Relaxed structures: P6/mmm TiB2(10-12) on Pbca PdSe2(001)

2 cells of TiB2(10-12) on 1 of PdSe2(001), with [1-210] along [100]; the film is strained by −4.1% and −4.6% in the plane and +0.9% along its normal. The learned potential PET-MAD placed the film on the substrate, for up to three pairs of terminations. DFT then relaxed up to 6 Å on each side of the interface, with the rest of the substrate held and the rest of the film rigid, and the same atoms of each slab alone.

The interface (32 B, 12 Pd, 24 Se and 16 Ti atoms), relaxed in r2SCAN+rVV10:
84
Lattice="5.7768 0 0 0 5.9009 0 0 0 46.08" pbc="T T F"
Se 3.528 2.279 6.801
Se 5.144 5.23 6.801
Pd 2.916 0.036 7.586
Pd 5.754 2.988 7.59
Se 0.643 0.716 8.245
Se 2.252 3.667 8.246
Se 3.531 0.692 10.612
Se 5.135 3.641 10.613
Pd 0 0 11.317
Pd 2.888 2.95 11.317
Se 0.646 2.25 12.039
Se 2.242 5.2 12.039
Se 3.534 2.25 14.467
Se 5.131 5.2 14.467
Pd 2.888 0 15.189
Pd 0 2.95 15.189
Se 0.646 0.701 15.911
Se 2.242 3.651 15.911
Se 3.534 0.701 18.34
Se 5.131 3.651 18.34
Pd 0 0 19.062
Pd 2.888 2.95 19.062
Se 0.646 2.25 19.784
Se 2.242 5.2 19.784
Se 3.534 2.25 22.212
Se 5.131 5.2 22.212
Pd 2.888 0 22.934
Pd 0 2.95 22.934
Se 0.643 0.687 23.656
Se 2.233 3.655 23.652
Se 3.547 0.731 25.81
Se 5.061 3.83 25.795
Pd 2.858 3.009 26.405
Se 0.604 2.066 26.748
Pd 4.339 5.228 27.773
Se 1.55 5.145 28.033
Ti 4.497 2.8 28.839
Ti 1.613 2.838 28.975
B 4.481 0.622 29.406
B 1.598 0.67 29.423
B 0.146 1.333 29.843
B 3.048 1.35 29.819
Ti 0.135 5.023 30.326
Ti 3.05 5.027 30.326
B 0.15 2.781 30.73
B 3.05 2.783 30.736
B 1.597 3.499 31.217
B 4.488 3.498 31.2
Ti 1.597 1.265 31.707
Ti 4.484 1.261 31.698
B 1.596 4.919 32.152
B 4.486 4.916 32.151
B 0.152 5.636 32.62
B 3.041 5.638 32.616
Ti 0.152 3.398 33.077
Ti 3.043 3.399 33.076
B 0.153 1.158 33.545
B 3.042 1.156 33.546
B 1.598 1.877 34.013
B 4.486 1.878 34.009
Ti 1.598 5.537 34.486
Ti 4.486 5.537 34.486
B 1.597 3.298 34.937
B 4.486 3.298 34.937
B 0.153 4.015 35.403
B 3.042 4.015 35.403
Ti 0.153 1.78 35.865
Ti 3.041 1.78 35.865
B 0.152 5.44 36.327
B 3.04 5.44 36.327
B 1.597 0.27 36.782
B 4.485 0.27 36.782
Ti 1.597 3.9 37.23
Ti 4.485 3.9 37.23
B 1.597 1.694 37.738
B 4.485 1.694 37.738
B 0.153 2.407 38.214
B 3.042 2.407 38.214
Ti 0.152 0.136 38.642
Ti 3.041 0.136 38.642
B 0.154 3.852 39.111
B 3.042 3.852 39.111
B 1.598 4.643 39.398
B 4.486 4.643 39.398

The strained slab of P6/mmm TiB2(10-12) alone (32 B and 16 Ti atoms), relaxed in r2SCAN+rVV10:
48
Lattice="5.7768 0 0 0 5.9009 0 0 0 24" pbc="T T F"
Ti 1.585 2.937 6.808
Ti 4.474 2.938 6.809
B 1.585 0.597 7.195
B 4.474 0.597 7.195
B 0.141 1.328 7.485
B 3.03 1.328 7.486
Ti 0.141 5.036 8.134
Ti 3.03 5.036 8.134
B 0.141 2.762 8.531
B 3.03 2.762 8.531
B 1.585 3.496 9.013
B 4.474 3.496 9.013
Ti 1.585 1.259 9.497
Ti 4.474 1.259 9.497
B 1.585 4.917 9.962
B 4.474 4.917 9.962
B 0.141 5.639 10.423
B 3.03 5.639 10.423
Ti 0.141 3.392 10.874
Ti 3.03 3.392 10.874
B 0.141 1.152 11.352
B 3.03 1.152 11.352
B 1.585 1.873 11.807
B 4.474 1.873 11.807
Ti 1.586 5.531 12.286
Ti 4.474 5.531 12.286
B 1.585 3.292 12.738
B 4.473 3.292 12.738
B 0.141 4.009 13.204
B 3.029 4.009 13.204
Ti 0.141 1.774 13.666
Ti 3.029 1.774 13.666
B 0.14 5.434 14.128
B 3.028 5.434 14.128
B 1.585 0.264 14.583
B 4.473 0.264 14.583
Ti 1.585 3.894 15.031
Ti 4.473 3.894 15.031
B 1.585 1.688 15.539
B 4.473 1.688 15.539
B 0.141 2.401 16.015
B 3.03 2.401 16.015
Ti 0.14 0.13 16.443
Ti 3.029 0.13 16.443
B 0.142 3.846 16.912
B 3.03 3.846 16.912
B 1.586 4.637 17.199
B 4.474 4.637 17.199

The interface (32 B, 12 Pd, 24 Se and 16 Ti atoms), relaxed in r2SCAN+rVV10:
84
Lattice="5.7768 0 0 0 5.9009 0 0 0 46.08" pbc="T T F"
Se 3.528 2.279 6.572
Se 5.144 5.23 6.573
Pd 2.916 0.036 7.358
Pd 5.754 2.988 7.362
Se 0.643 0.716 8.017
Se 2.252 3.667 8.017
Se 3.531 0.692 10.383
Se 5.135 3.641 10.384
Pd 0 0 11.088
Pd 2.888 2.95 11.088
Se 0.646 2.25 11.81
Se 2.242 5.2 11.81
Se 3.534 2.25 14.239
Se 5.131 5.2 14.239
Pd 2.888 0 14.961
Pd 0 2.95 14.961
Se 0.646 0.701 15.682
Se 2.242 3.651 15.682
Se 3.534 0.701 18.111
Se 5.131 3.651 18.111
Pd 0 0 18.833
Pd 2.888 2.95 18.833
Se 0.646 2.25 19.555
Se 2.242 5.2 19.555
Se 3.534 2.25 21.984
Se 5.131 5.2 21.984
Pd 2.888 0 22.706
Pd 0 2.95 22.706
Se 0.654 0.701 23.424
Se 2.222 3.634 23.416
Se 3.757 0.006 25.51
Se 4.968 3.823 25.564
Pd 3.603 2.125 27.001
Se 2.372 4.18 27.541
Se 0.61 1.239 27.742
Pd 4.484 5.425 27.894
B 0.426 2.858 29.014
B 3.311 2.826 29.059
B 4.768 3.598 29.394
B 1.863 3.603 29.456
Ti 1.897 1.317 29.925
Ti 4.753 1.337 29.9
B 4.759 5.021 30.287
B 1.864 4.995 30.445
B 0.426 5.709 30.849
B 3.312 5.71 30.836
Ti 0.424 3.49 31.293
Ti 3.319 3.499 31.294
B 0.427 1.236 31.756
B 3.319 1.233 31.765
B 1.873 1.968 32.214
B 4.761 1.966 32.211
Ti 1.87 5.63 32.701
Ti 4.759 5.628 32.688
B 4.76 3.392 33.148
B 1.869 3.388 33.155
B 0.427 4.108 33.621
B 3.314 4.108 33.619
Ti 0.426 1.872 34.078
Ti 3.316 1.873 34.074
B 0.427 5.525 34.555
B 3.315 5.525 34.555
B 1.871 0.342 35.008
B 4.759 0.342 35.008
Ti 1.87 4.014 35.491
Ti 4.759 4.014 35.491
B 1.87 1.764 35.929
B 4.758 1.764 35.929
B 0.426 2.488 36.381
B 3.314 2.488 36.381
Ti 0.425 0.237 36.848
Ti 3.314 0.237 36.848
B 0.425 3.905 37.344
B 3.313 3.905 37.344
B 1.869 4.636 37.822
B 4.757 4.636 37.822
Ti 1.869 2.337 38.212
Ti 4.758 2.337 38.212
B 1.869 0.157 38.89
B 4.757 0.157 38.89
B 0.426 0.911 39.167
B 3.315 0.911 39.167
Ti 0.423 4.431 39.579
Ti 3.311 4.431 39.579

The strained slab of P6/mmm TiB2(10-12) alone (32 B and 16 Ti atoms), relaxed in r2SCAN+rVV10:
48
Lattice="5.7768 0 0 0 5.9009 0 0 0 24" pbc="T T F"
B 0.406 2.783 6.791
B 3.294 2.783 6.791
B 1.85 3.531 7.121
B 4.738 3.531 7.121
Ti 1.85 1.353 7.522
Ti 4.738 1.353 7.522
B 1.85 5.001 7.97
B 4.738 5 7.971
B 0.406 5.718 8.426
B 3.294 5.718 8.426
Ti 0.406 3.509 8.947
Ti 3.294 3.509 8.946
B 0.406 1.241 9.372
B 3.294 1.241 9.372
B 1.85 1.967 9.846
B 4.738 1.967 9.846
Ti 1.85 5.634 10.314
Ti 4.738 5.634 10.314
B 1.85 3.392 10.781
B 4.738 3.392 10.781
B 0.405 4.112 11.244
B 3.294 4.112 11.244
Ti 0.405 1.873 11.704
Ti 3.294 1.873 11.704
B 0.406 5.529 12.18
B 3.294 5.529 12.18
B 1.85 0.346 12.633
B 4.738 0.346 12.633
Ti 1.849 4.019 13.116
Ti 4.738 4.019 13.116
B 1.849 1.769 13.554
B 4.737 1.769 13.554
B 0.405 2.493 14.006
B 3.293 2.493 14.006
Ti 0.405 0.242 14.473
Ti 3.293 0.242 14.473
B 0.404 3.91 14.969
B 3.292 3.91 14.969
B 1.848 4.64 15.447
B 4.737 4.64 15.447
Ti 1.848 2.342 15.837
Ti 4.737 2.342 15.837
B 1.848 0.161 16.515
B 4.737 0.161 16.515
B 0.406 0.915 16.792
B 3.294 0.915 16.792
Ti 0.402 4.435 17.204
Ti 3.291 4.435 17.204
